Relaxed structures from a DFT study of the Ta vacancy at the 1/2⟨111⟩ 71° mixed dislocation in Ta (Im-3m)

They can include metastable forms and reference structures, such as a clean host or a free molecule. Learned potentials proposed many of the starting structures, and made any amorphous part.

The defect in the dipole's cell (Ta413), relaxed in PBEsol with the first 222 atoms held:
413
Lattice="30.8487 0 -0.4737 1.2608 27.9065 0.4453 0 0 8.5265" pbc="T T T"
Ta 18.21 3.347 -0.18
Ta 26.488 3.178 -0.105
Ta 22.396 5.496 -0.124
Ta 30.56 5.538 -0.113
Ta 26.447 7.771 -0.126
Ta 18.468 7.927 -0.065
Ta 14.782 10.532 0.032
Ta 14.874 15.332 0.028
Ta 7.152 10.682 0.148
Ta 10.999 13.112 0.087
Ta 7.092 15.407 0.147
Ta 3.541 8.005 0.234
Ta 10.897 8.396 0.165
Ta 4.018 3.467 0.433
Ta 8.194 5.916 0.442
Ta 8.321 1.388 0.553
Ta 16.731 1.161 0.71
Ta 12.544 3.618 0.685
Ta 20.988 3.244 0.791
Ta 25.112 5.465 0.83
Ta 16.938 5.655 0.817
Ta 29.119 7.811 0.797
Ta 29.246 3.231 0.864
Ta 21.11 7.844 0.857
Ta 17.312 10.373 0.935
Ta 13.34 8.198 1.018
Ta 13.573 13.009 0.996
Ta 13.613 17.757 0.997
Ta 9.647 20.142 1.04
Ta 13.698 22.417 1.038
Ta 9.606 24.735 1.019
Ta 5.402 26.893 0.951
Ta 6.077 8.172 1.098
Ta 9.707 10.812 1.052
Ta 5.829 12.969 1.112
Ta 9.69 15.467 1.05
Ta 13.751 26.983 1.077
Ta 2.459 5.63 1.303
Ta 2.677 1.157 1.415
Ta 6.875 3.611 1.431
Ta 11.108 1.388 1.567
Ta 15.388 3.482 1.689
Ta 11.217 5.923 1.664
Ta 23.741 3.183 1.763
Ta 27.831 5.48 1.782
Ta 19.676 5.563 1.765
Ta 23.771 7.785 1.788
Ta 19.88 10.25 1.843
Ta 15.867 8.04 1.885
Ta 8.526 8.387 1.937
Ta 16.119 12.861 1.906
Ta 8.203 26.988 1.936
Ta 12.26 10.707 1.957
Ta 8.401 13.1 2.016
Ta 12.291 15.434 1.957
Ta 8.356 17.796 2.011
Ta 12.322 20.127 1.968
Ta 8.263 22.433 1.974
Ta 12.353 24.729 1.994
Ta 4.626 10.489 2.079
Ta 16.543 26.885 2.065
Ta 0.925 7.888 2.187
Ta 1.184 3.33 2.306
Ta 5.258 5.752 2.266
Ta 5.515 1.293 2.397
Ta 9.711 3.66 2.478
Ta 13.907 1.295 2.568
Ta 26.488 3.178 2.737
Ta 18.21 3.347 2.662
Ta 22.396 5.496 2.718
Ta 30.56 5.538 2.73
Ta 14.147 5.773 2.69
Ta 26.447 7.771 2.716
Ta 18.468 7.927 2.778
Ta 14.782 10.532 2.874
Ta 10.998 13.112 2.929
Ta 14.874 15.332 2.871
Ta 10.988 17.809 2.925
Ta 14.983 20.069 2.899
Ta 10.982 22.448 2.926
Ta 6.848 24.683 2.892
Ta 10.978 27.022 2.926
Ta 10.897 8.396 3.007
Ta 7.152 10.682 2.99
Ta 7.092 15.407 2.989
Ta 15.106 24.668 2.965
Ta 3.541 8.005 3.076
Ta 4.018 3.467 3.275
Ta 8.194 5.916 3.284
Ta 8.321 1.388 3.396
Ta 12.544 3.618 3.527
Ta 16.731 1.161 3.552
Ta 20.988 3.244 3.633
Ta 29.119 7.81 3.639
Ta 29.246 3.231 3.706
Ta 25.112 5.465 3.672
Ta 16.938 5.655 3.659
Ta 21.11 7.844 3.699
Ta 17.312 10.373 3.777
Ta 13.573 13.009 3.838
Ta 13.613 17.757 3.839
Ta 5.402 26.893 3.793
Ta 6.078 8.172 3.94
Ta 13.341 8.199 3.86
Ta 9.707 10.812 3.894
Ta 9.69 15.466 3.893
Ta 9.647 20.142 3.882
Ta 13.698 22.417 3.88
Ta 9.606 24.735 3.861
Ta 13.751 26.983 3.919
Ta 5.829 12.969 3.954
Ta 2.459 5.63 4.145
Ta 2.677 1.157 4.257
Ta 6.875 3.611 4.273
Ta 11.108 1.388 4.409
Ta 15.388 3.482 4.531
Ta 11.216 5.923 4.506
Ta 23.74 3.183 4.605
Ta 27.831 5.48 4.624
Ta 19.676 5.563 4.607
Ta 23.771 7.785 4.63
Ta 15.867 8.04 4.727
Ta 19.88 10.25 4.685
Ta 16.119 12.861 4.748
Ta 8.527 8.387 4.779
Ta 12.26 10.707 4.799
Ta 12.291 15.434 4.799
Ta 12.322 20.127 4.81
Ta 8.263 22.433 4.816
Ta 12.353 24.729 4.836
Ta 8.203 26.988 4.778
Ta 4.626 10.489 4.921
Ta 8.401 13.1 4.858
Ta 8.356 17.796 4.853
Ta 16.543 26.885 4.907
Ta 0.925 7.888 5.029
Ta 1.184 3.33 5.148
Ta 5.258 5.752 5.108
Ta 5.515 1.293 5.239
Ta 9.711 3.66 5.32
Ta 13.907 1.295 5.41
Ta 18.21 3.347 5.504
Ta 14.147 5.773 5.532
Ta 26.488 3.178 5.58
Ta 22.396 5.496 5.561
Ta 30.56 5.538 5.572
Ta 26.447 7.771 5.558
Ta 18.468 7.927 5.62
Ta 14.782 10.532 5.716
Ta 14.874 15.332 5.713
Ta 14.984 20.069 5.741
Ta 6.848 24.683 5.734
Ta 10.897 8.396 5.849
Ta 7.152 10.682 5.833
Ta 10.999 13.113 5.771
Ta 7.092 15.407 5.831
Ta 10.988 17.809 5.767
Ta 10.982 22.448 5.768
Ta 15.106 24.668 5.807
Ta 10.978 27.022 5.768
Ta 3.541 8.005 5.918
Ta 4.018 3.467 6.117
Ta 8.194 5.916 6.127
Ta 8.321 1.388 6.238
Ta 16.731 1.161 6.394
Ta 12.544 3.618 6.369
Ta 20.988 3.244 6.476
Ta 29.246 3.231 6.548
Ta 25.112 5.465 6.514
Ta 16.938 5.655 6.501
Ta 21.11 7.843 6.541
Ta 29.119 7.811 6.482
Ta 17.312 10.373 6.619
Ta 5.402 26.893 6.635
Ta 13.341 8.198 6.702
Ta 9.707 10.812 6.736
Ta 13.573 13.009 6.68
Ta 9.69 15.467 6.735
Ta 13.613 17.757 6.681
Ta 9.647 20.142 6.724
Ta 13.698 22.417 6.722
Ta 9.606 24.735 6.703
Ta 6.077 8.172 6.782
Ta 5.829 12.969 6.796
Ta 13.751 26.983 6.761
Ta 2.459 5.63 6.987
Ta 2.677 1.157 7.099
Ta 6.875 3.611 7.115
Ta 11.108 1.388 7.251
Ta 11.217 5.923 7.347
Ta 23.741 3.183 7.447
Ta 15.388 3.482 7.373
Ta 19.676 5.563 7.45
Ta 27.831 5.48 7.467
Ta 23.771 7.785 7.473
Ta 19.88 10.25 7.527
Ta 15.867 8.04 7.57
Ta 8.527 8.387 7.621
Ta 12.26 10.707 7.641
Ta 16.119 12.861 7.591
Ta 12.291 15.434 7.642
Ta 8.203 26.988 7.62
Ta 8.401 13.1 7.7
Ta 8.356 17.796 7.695
Ta 12.322 20.127 7.653
Ta 8.263 22.433 7.659
Ta 12.353 24.729 7.678
Ta 16.543 26.885 7.75
Ta 4.626 10.49 7.763
Ta 0.925 7.888 7.871
Ta 1.184 3.33 7.99
Ta 5.258 5.752 7.95
Ta 5.515 1.293 8.081
Ta 9.712 3.66 8.162
Ta 13.907 1.295 8.252
Ta 14.147 5.772 8.374
Ta 10.988 17.809 8.61
Ta 14.983 20.069 8.584
Ta 10.982 22.448 8.611
Ta 6.848 24.683 8.577
Ta 15.106 24.668 8.65
Ta 10.978 27.022 8.611
Ta 22.342 0.922 -0.159
Ta 30.351 10.205 -0.196
Ta 22.478 10.156 -0.081
Ta 26.403 12.454 -0.142
Ta 22.518 14.915 -0.076
Ta 30.691 1.02 -0.04
Ta 18.659 12.714 -0.021
Ta 18.789 17.544 0.007
Ta 22.665 19.733 0.003
Ta 19.164 22.251 0.139
Ta 3.272 12.814 0.201
Ta 23.57 24.253 0.25
Ta 19.37 26.741 0.206
Ta 27.918 21.97 0.389
Ta 27.761 26.514 0.361
Ta 28.9 17.262 0.727
Ta 25.077 19.47 0.727
Ta 25.111 0.883 0.831
Ta 25.106 10.104 0.828
Ta 29 12.519 0.755
Ta 25.071 14.79 0.826
Ta 21.216 12.585 0.894
Ta 21.307 17.37 0.924
Ta 1.232 24.442 0.932
Ta 17.432 15.204 0.95
Ta 17.629 19.986 1.01
Ta 5.529 22.364 1.015
Ta 5.719 17.72 1.09
Ta 1.596 19.916 1.075
Ta 17.889 24.561 1.108
Ta 2.085 10.327 1.179
Ta 1.936 15.139 1.151
Ta 21.95 22.146 1.154
Ta 22.193 26.601 1.194
Ta 26.38 24.21 1.284
Ta 30.837 22.152 1.436
Ta 30.576 26.616 1.352
Ta 31.42 17.45 1.624
Ta 19.554 1.021 1.693
Ta 27.739 10.12 1.739
Ta 27.675 14.83 1.717
Ta 27.462 19.559 1.657
Ta 27.886 0.921 1.82
Ta 23.799 12.47 1.798
Ta 23.827 17.185 1.807
Ta 19.966 15.051 1.865
Ta 16.212 17.665 1.924
Ta 4.062 24.578 1.912
Ta 20.244 19.864 1.954
Ta 4.281 20.018 2.009
Ta 16.419 22.346 2.007
Ta 0.726 12.653 2.133
Ta 4.501 15.286 2.068
Ta 24.902 21.943 2.149
Ta 20.71 24.421 2.098
Ta 24.982 26.502 2.194
Ta 29.231 24.306 2.301
Ta 29.943 19.76 2.543
Ta 30.353 10.204 2.647
Ta 30.248 14.963 2.62
Ta 22.343 0.92 2.683
Ta 26.405 12.447 2.7
Ta 26.359 17.126 2.689
Ta 30.691 1.022 2.802
Ta 22.48 10.152 2.76
Ta 18.656 12.715 2.823
Ta 22.513 14.893 2.773
Ta 2.571 26.756 2.809
Ta 18.783 17.542 2.855
Ta 22.804 19.7 2.868
Ta 6.962 20.097 2.947
Ta 2.785 22.272 2.894
Ta 3.277 12.811 3.042
Ta 3.132 17.601 3.014
Ta 19.172 22.238 2.984
Ta 23.561 24.256 3.095
Ta 19.37 26.741 3.053
Ta 27.947 22.033 3.239
Ta 27.767 26.521 3.203
Ta 29 12.523 3.597
Ta 28.904 17.249 3.559
Ta 25.113 0.885 3.673
Ta 25.108 10.104 3.674
Ta 21.215 12.575 3.736
Ta 25.11 14.79 3.666
Ta 25.217 19.464 3.723
Ta 17.436 15.206 3.797
Ta 21.312 17.385 3.763
Ta 1.242 24.451 3.773
Ta 5.728 17.718 3.934
Ta 1.668 19.91 3.927
Ta 17.667 19.985 3.855
Ta 5.533 22.367 3.856
Ta 2.086 10.325 4.022
Ta 1.946 15.134 3.999
Ta 21.989 22.09 3.996
Ta 17.898 24.553 3.952
Ta 22.198 26.593 4.039
Ta 26.383 24.213 4.127
Ta 30.583 26.622 4.198
Ta 30.844 22.165 4.279
Ta 19.553 1.019 4.535
Ta 31.423 17.447 4.472
Ta 27.619 19.569 4.516
Ta 27.742 10.123 4.581
Ta 23.801 12.476 4.641
Ta 27.683 14.842 4.569
Ta 23.804 17.138 4.618
Ta 27.887 0.921 4.663
Ta 19.983 15.062 4.712
Ta 16.229 17.669 4.768
Ta 20.374 19.873 4.806
Ta 16.427 22.341 4.845
Ta 4.066 24.582 4.755
Ta 4.503 15.284 4.913
Ta 4.297 20.019 4.853
Ta 20.737 24.4 4.938
Ta 0.723 12.653 4.977
Ta 25.003 21.921 5.023
Ta 24.985 26.503 5.035
Ta 29.227 24.306 5.146
Ta 29.985 19.773 5.444
Ta 22.341 0.921 5.525
Ta 30.354 10.203 5.488
Ta 26.401 12.454 5.542
Ta 30.235 14.981 5.462
Ta 26.287 17.207 5.539
Ta 30.691 1.021 5.645
Ta 22.483 10.157 5.603
Ta 22.521 14.892 5.634
Ta 18.662 12.72 5.664
Ta 18.821 17.56 5.695
Ta 2.782 22.28 5.736
Ta 2.572 26.757 5.654
Ta 23.241 19.712 5.828
Ta 6.964 20.098 5.791
Ta 19.192 22.232 5.814
Ta 3.274 12.812 5.886
Ta 3.122 17.603 5.859
Ta 23.583 24.254 5.937
Ta 19.374 26.739 5.895
Ta 27.765 26.523 6.045
Ta 27.946 22.021 6.109
Ta 28.997 12.526 6.437
Ta 28.824 17.32 6.407
Ta 25.113 0.884 6.515
Ta 25.107 10.103 6.514
Ta 25.092 14.812 6.513
Ta 21.218 12.583 6.579
Ta 17.438 15.207 6.634
Ta 21.37 17.416 6.61
Ta 1.232 24.45 6.614
Ta 17.637 19.987 6.679
Ta 5.528 22.368 6.698
Ta 1.936 15.138 6.84
Ta 5.723 17.719 6.777
Ta 1.668 19.916 6.792
Ta 22.032 22.091 6.808
Ta 17.901 24.558 6.794
Ta 2.084 10.328 6.864
Ta 22.198 26.601 6.881
Ta 26.385 24.222 6.976
Ta 30.578 26.621 7.037
Ta 26.839 19.654 7.122
Ta 30.824 22.151 7.139
Ta 31.375 17.475 7.306
Ta 19.553 1.02 7.377
Ta 27.735 10.125 7.423
Ta 27.676 14.827 7.386
Ta 27.888 0.923 7.505
Ta 23.803 12.48 7.483
Ta 23.903 17.287 7.476
Ta 19.979 15.062 7.552
Ta 16.222 17.667 7.605
Ta 20.227 19.869 7.588
Ta 4.059 24.58 7.597
Ta 4.295 20.018 7.704
Ta 16.428 22.348 7.689
Ta 0.719 12.66 7.819
Ta 4.499 15.286 7.755
Ta 24.917 21.917 7.804
Ta 20.732 24.408 7.778
Ta 24.984 26.508 7.881
Ta 29.219 24.3 7.994
Ta 29.729 19.782 8.193
Ta 30.231 14.979 8.297
Ta 26.395 17.093 8.392
Ta 2.57 26.756 8.494
Ta 6.965 20.097 8.635
Ta 2.778 22.269 8.584
Ta 3.105 17.61 8.698

The defect in the dipole's cell (Ta413), relaxed in PBEsol with the first 231 atoms held:
413
Lattice="30.8487 0 -0.4737 1.2608 27.9065 0.4453 0 0 8.5265" pbc="T T T"
Ta 14.874 15.332 0.028
Ta 7.152 10.682 0.148
Ta 10.999 13.112 0.087
Ta 7.092 15.407 0.147
Ta 19.155 22.257 0.098
Ta 10.897 8.396 0.165
Ta 3.28 12.8 0.208
Ta 23.549 24.294 0.231
Ta 4.018 3.467 0.433
Ta 8.194 5.916 0.442
Ta 27.9 21.998 0.473
Ta 8.321 1.388 0.553
Ta 12.544 3.618 0.685
Ta 25.194 19.517 0.75
Ta 13.573 13.009 0.996
Ta 13.613 17.757 0.997
Ta 17.624 19.985 0.979
Ta 9.647 20.142 1.04
Ta 5.534 22.376 1.026
Ta 13.698 22.417 1.038
Ta 1.227 24.447 0.955
Ta 9.606 24.735 1.019
Ta 5.402 26.893 0.951
Ta 6.077 8.172 1.098
Ta 9.707 10.812 1.052
Ta 5.829 12.969 1.112
Ta 9.69 15.467 1.05
Ta 5.74 17.719 1.105
Ta 21.946 22.139 1.067
Ta 17.883 24.565 1.094
Ta 13.751 26.983 1.077
Ta 1.963 15.114 1.179
Ta 1.703 19.909 1.154
Ta 26.382 24.253 1.28
Ta 2.677 1.157 1.415
Ta 6.875 3.611 1.431
Ta 30.835 22.162 1.491
Ta 11.108 1.388 1.567
Ta 11.217 5.923 1.664
Ta 31.465 17.425 1.678
Ta 27.564 19.526 1.82
Ta 8.526 8.387 1.937
Ta 16.213 17.662 1.913
Ta 20.225 19.872 1.871
Ta 4.061 24.584 1.924
Ta 8.203 26.988 1.936
Ta 12.26 10.707 1.957
Ta 8.401 13.1 2.016
Ta 12.291 15.434 1.957
Ta 8.356 17.796 2.011
Ta 4.319 20.026 2.043
Ta 12.322 20.127 1.968
Ta 16.417 22.349 1.992
Ta 8.263 22.433 1.974
Ta 12.353 24.729 1.994
Ta 4.626 10.489 2.079
Ta 4.515 15.278 2.082
Ta 24.877 21.99 2.094
Ta 20.705 24.43 2.068
Ta 16.543 26.885 2.065
Ta 5.258 5.752 2.266
Ta 29.218 24.302 2.327
Ta 5.515 1.293 2.397
Ta 9.711 3.66 2.478
Ta 13.907 1.295 2.568
Ta 22.75 19.713 2.738
Ta 30.013 19.743 2.659
Ta 2.568 26.757 2.815
Ta 10.998 13.112 2.929
Ta 14.874 15.332 2.871
Ta 10.988 17.809 2.925
Ta 14.983 20.069 2.899
Ta 2.786 22.284 2.927
Ta 19.155 22.257 2.94
Ta 10.982 22.448 2.926
Ta 6.848 24.683 2.892
Ta 10.978 27.022 2.926
Ta 10.897 8.396 3.007
Ta 7.152 10.682 2.99
Ta 7.092 15.407 2.989
Ta 3.157 17.596 3.046
Ta 6.974 20.103 2.959
Ta 15.106 24.668 2.965
Ta 3.28 12.8 3.051
Ta 23.549 24.294 3.073
Ta 4.018 3.467 3.275
Ta 8.194 5.916 3.284
Ta 27.9 21.998 3.315
Ta 8.321 1.388 3.396
Ta 12.544 3.618 3.527
Ta 25.193 19.517 3.592
Ta 13.573 13.009 3.838
Ta 13.613 17.757 3.839
Ta 17.624 19.985 3.821
Ta 1.227 24.447 3.798
Ta 5.402 26.893 3.793
Ta 6.078 8.172 3.94
Ta 9.707 10.812 3.894
Ta 9.69 15.466 3.893
Ta 5.74 17.719 3.947
Ta 9.647 20.142 3.882
Ta 21.946 22.139 3.909
Ta 5.534 22.376 3.869
Ta 13.698 22.417 3.88
Ta 17.883 24.565 3.937
Ta 9.606 24.735 3.861
Ta 13.751 26.983 3.919
Ta 5.829 12.969 3.954
Ta 1.963 15.114 4.021
Ta 1.703 19.909 3.996
Ta 26.382 24.253 4.122
Ta 2.677 1.157 4.257
Ta 6.875 3.611 4.273
Ta 30.835 22.162 4.333
Ta 11.108 1.388 4.409
Ta 11.216 5.923 4.506
Ta 31.465 17.425 4.52
Ta 27.564 19.526 4.662
Ta 20.225 19.872 4.714
Ta 8.527 8.387 4.779
Ta 12.26 10.707 4.799
Ta 12.291 15.434 4.799
Ta 16.213 17.662 4.755
Ta 12.322 20.127 4.81
Ta 16.417 22.349 4.834
Ta 8.263 22.433 4.816
Ta 4.061 24.584 4.767
Ta 12.353 24.729 4.836
Ta 8.203 26.988 4.778
Ta 4.626 10.489 4.921
Ta 8.401 13.1 4.858
Ta 4.515 15.278 4.924
Ta 8.356 17.796 4.853
Ta 4.319 20.026 4.885
Ta 24.877 21.99 4.937
Ta 20.705 24.43 4.911
Ta 16.543 26.885 4.907
Ta 5.258 5.752 5.108
Ta 5.515 1.293 5.239
Ta 29.218 24.302 5.169
Ta 9.711 3.66 5.32
Ta 13.907 1.295 5.41
Ta 30.013 19.743 5.501
Ta 22.75 19.713 5.581
Ta 14.874 15.332 5.713
Ta 14.984 20.069 5.741
Ta 6.848 24.683 5.734
Ta 2.568 26.757 5.657
Ta 10.897 8.396 5.849
Ta 7.152 10.682 5.833
Ta 10.999 13.113 5.771
Ta 7.092 15.407 5.831
Ta 10.988 17.809 5.767
Ta 6.974 20.103 5.801
Ta 2.786 22.284 5.769
Ta 19.155 22.257 5.782
Ta 10.982 22.448 5.768
Ta 15.106 24.668 5.807
Ta 10.978 27.022 5.768
Ta 3.28 12.8 5.893
Ta 3.157 17.596 5.889
Ta 23.549 24.295 5.915
Ta 4.018 3.467 6.117
Ta 8.194 5.916 6.127
Ta 8.321 1.388 6.238
Ta 27.899 21.998 6.158
Ta 12.544 3.618 6.369
Ta 25.194 19.517 6.434
Ta 1.227 24.447 6.64
Ta 5.402 26.893 6.635
Ta 9.707 10.812 6.736
Ta 13.573 13.009 6.68
Ta 9.69 15.467 6.735
Ta 13.613 17.757 6.681
Ta 17.624 19.985 6.663
Ta 9.647 20.142 6.724
Ta 5.534 22.376 6.711
Ta 13.698 22.417 6.722
Ta 9.606 24.735 6.703
Ta 6.077 8.172 6.782
Ta 5.829 12.969 6.796
Ta 5.74 17.719 6.789
Ta 1.703 19.909 6.838
Ta 21.946 22.139 6.751
Ta 17.883 24.565 6.779
Ta 13.751 26.983 6.761
Ta 1.963 15.114 6.864
Ta 26.382 24.253 6.964
Ta 2.677 1.157 7.099
Ta 6.875 3.611 7.115
Ta 30.835 22.162 7.175
Ta 11.108 1.388 7.251
Ta 11.217 5.923 7.347
Ta 31.465 17.425 7.362
Ta 27.564 19.526 7.504
Ta 8.527 8.387 7.621
Ta 12.26 10.707 7.641
Ta 12.291 15.434 7.642
Ta 16.213 17.662 7.598
Ta 20.225 19.872 7.555
Ta 4.061 24.584 7.609
Ta 8.203 26.988 7.62
Ta 8.401 13.1 7.7
Ta 8.356 17.796 7.695
Ta 4.319 20.026 7.727
Ta 12.322 20.127 7.653
Ta 16.417 22.349 7.676
Ta 8.263 22.433 7.659
Ta 12.353 24.729 7.678
Ta 16.543 26.885 7.75
Ta 4.626 10.49 7.763
Ta 4.515 15.278 7.767
Ta 24.877 21.99 7.778
Ta 20.705 24.43 7.752
Ta 5.258 5.752 7.95
Ta 29.218 24.303 8.01
Ta 5.515 1.293 8.081
Ta 9.712 3.66 8.162
Ta 13.907 1.295 8.252
Ta 30.014 19.743 8.343
Ta 22.751 19.713 8.422
Ta 2.568 26.757 8.5
Ta 10.988 17.809 8.61
Ta 6.974 20.103 8.643
Ta 14.983 20.069 8.584
Ta 2.786 22.284 8.612
Ta 10.982 22.448 8.611
Ta 6.848 24.683 8.577
Ta 15.106 24.668 8.65
Ta 10.978 27.022 8.611
Ta 3.157 17.596 8.731
Ta 22.344 0.931 -0.17
Ta 18.214 3.352 -0.185
Ta 22.416 5.524 -0.155
Ta 26.408 7.77 -0.16
Ta 30.347 10.193 -0.199
Ta 30.262 14.941 -0.197
Ta 26.483 3.18 -0.094
Ta 30.553 5.539 -0.121
Ta 22.495 10.126 -0.111
Ta 26.397 12.436 -0.128
Ta 22.52 14.898 -0.087
Ta 30.692 1.02 -0.035
Ta 18.479 7.928 -0.049
Ta 14.781 10.53 0.034
Ta 18.662 12.71 -0.029
Ta 3.536 8.004 0.229
Ta 19.365 26.754 0.2
Ta 27.772 26.524 0.362
Ta 16.731 1.161 0.708
Ta 25.113 0.892 0.836
Ta 20.993 3.248 0.777
Ta 16.946 5.657 0.824
Ta 29.108 7.809 0.782
Ta 28.997 12.5 0.771
Ta 25.092 14.795 0.833
Ta 28.939 17.226 0.768
Ta 29.243 3.233 0.868
Ta 25.095 5.489 0.858
Ta 21.147 7.843 0.888
Ta 25.086 10.071 0.859
Ta 17.317 10.373 0.942
Ta 21.222 12.57 0.881
Ta 17.432 15.198 0.94
Ta 21.311 17.379 0.882
Ta 13.346 8.198 1.022
Ta 2.086 10.317 1.181
Ta 22.186 26.616 1.188
Ta 2.458 5.629 1.3
Ta 30.575 26.623 1.364
Ta 19.55 1.028 1.683
Ta 15.395 3.484 1.691
Ta 27.72 10.123 1.74
Ta 27.685 14.801 1.743
Ta 27.883 0.936 1.824
Ta 23.758 3.187 1.761
Ta 27.815 5.468 1.78
Ta 19.681 5.579 1.763
Ta 23.816 12.468 1.799
Ta 19.974 15.051 1.847
Ta 23.832 17.2 1.802
Ta 23.773 7.778 1.892
Ta 15.884 8.04 1.891
Ta 19.88 10.229 1.85
Ta 16.121 12.858 1.909
Ta 0.722 12.631 2.149
Ta 0.923 7.886 2.178
Ta 24.985 26.528 2.191
Ta 1.179 3.331 2.307
Ta 30.341 10.185 2.646
Ta 30.259 14.942 2.645
Ta 22.342 0.941 2.675
Ta 18.224 3.353 2.659
Ta 22.371 5.446 2.662
Ta 30.547 5.544 2.724
Ta 14.154 5.775 2.693
Ta 26.499 7.768 2.657
Ta 22.457 10.202 2.708
Ta 26.388 12.417 2.721
Ta 26.385 17.095 2.706
Ta 30.686 1.023 2.807
Ta 26.471 3.203 2.756
Ta 18.508 7.927 2.8
Ta 18.668 12.704 2.814
Ta 22.52 14.89 2.757
Ta 18.781 17.537 2.82
Ta 14.787 10.528 2.877
Ta 19.366 26.755 3.045
Ta 3.537 8.005 3.074
Ta 27.774 26.528 3.205
Ta 16.735 1.167 3.551
Ta 20.994 3.25 3.646
Ta 29.111 7.812 3.649
Ta 28.99 12.495 3.611
Ta 28.939 17.229 3.61
Ta 25.111 0.902 3.676
Ta 29.235 3.241 3.711
Ta 25.044 5.576 3.718
Ta 16.957 5.659 3.667
Ta 25.033 9.977 3.72
Ta 21.22 12.58 3.737
Ta 25.09 14.786 3.675
Ta 21.312 17.374 3.724
Ta 21.264 7.839 3.751
Ta 17.327 10.367 3.785
Ta 17.435 15.194 3.782
Ta 13.342 8.197 3.862
Ta 2.081 10.318 4.024
Ta 22.19 26.621 4.03
Ta 2.452 5.629 4.142
Ta 30.578 26.622 4.203
Ta 19.556 1.034 4.528
Ta 15.393 3.483 4.532
Ta 23.742 3.219 4.603
Ta 27.796 5.5 4.623
Ta 19.717 5.586 4.607
Ta 27.7 10.098 4.581
Ta 23.798 12.44 4.642
Ta 27.686 14.805 4.586
Ta 23.832 17.201 4.643
Ta 27.886 0.931 4.667
Ta 15.876 8.041 4.733
Ta 19.913 10.238 4.692
Ta 16.121 12.858 4.749
Ta 19.977 15.044 4.69
Ta 0.916 7.888 5.024
Ta 0.725 12.633 4.99
Ta 24.985 26.526 5.032
Ta 1.181 3.331 5.147
Ta 22.347 0.942 5.516
Ta 18.224 3.36 5.498
Ta 22.47 5.611 5.511
Ta 14.157 5.772 5.535
Ta 26.304 7.768 5.506
Ta 30.338 10.19 5.487
Ta 26.396 12.439 5.536
Ta 30.259 14.938 5.487
Ta 26.383 17.095 5.548
Ta 30.689 1.026 5.648
Ta 26.484 3.182 5.566
Ta 30.543 5.54 5.565
Ta 18.479 7.933 5.608
Ta 22.536 10.048 5.559
Ta 22.523 14.893 5.599
Ta 14.787 10.531 5.719
Ta 18.666 12.705 5.657
Ta 18.781 17.538 5.662
Ta 3.539 8.004 5.915
Ta 19.363 26.752 5.888
Ta 27.769 26.529 6.047
Ta 16.738 1.165 6.393
Ta 25.115 0.902 6.518
Ta 21.007 3.274 6.455
Ta 16.953 5.662 6.506
Ta 29.084 7.81 6.46
Ta 28.987 12.496 6.454
Ta 25.094 14.785 6.515
Ta 28.939 17.228 6.451
Ta 29.233 3.236 6.551
Ta 25.139 5.415 6.568
Ta 21.06 7.848 6.596
Ta 25.123 10.146 6.565
Ta 17.322 10.364 6.624
Ta 21.226 12.563 6.559
Ta 17.434 15.199 6.624
Ta 21.31 17.375 6.567
Ta 13.346 8.198 6.705
Ta 2.082 10.315 6.865
Ta 22.185 26.622 6.871
Ta 2.454 5.632 6.984
Ta 30.575 26.624 7.045
Ta 19.559 1.04 7.371
Ta 23.722 3.19 7.444
Ta 15.394 3.483 7.372
Ta 19.695 5.555 7.45
Ta 23.77 7.782 7.365
Ta 27.733 10.096 7.424
Ta 27.689 14.812 7.43
Ta 27.892 0.924 7.512
Ta 27.828 5.495 7.466
Ta 19.893 10.259 7.534
Ta 23.787 12.469 7.485
Ta 19.976 15.043 7.533
Ta 23.832 17.199 7.483
Ta 15.871 8.039 7.578
Ta 16.124 12.855 7.591
Ta 0.723 12.631 7.83
Ta 0.91 7.888 7.866
Ta 24.985 26.527 7.872
Ta 1.178 3.332 7.988
Ta 14.15 5.772 8.378
Ta 26.385 17.1 8.391
Ta 18.782 17.536 8.504
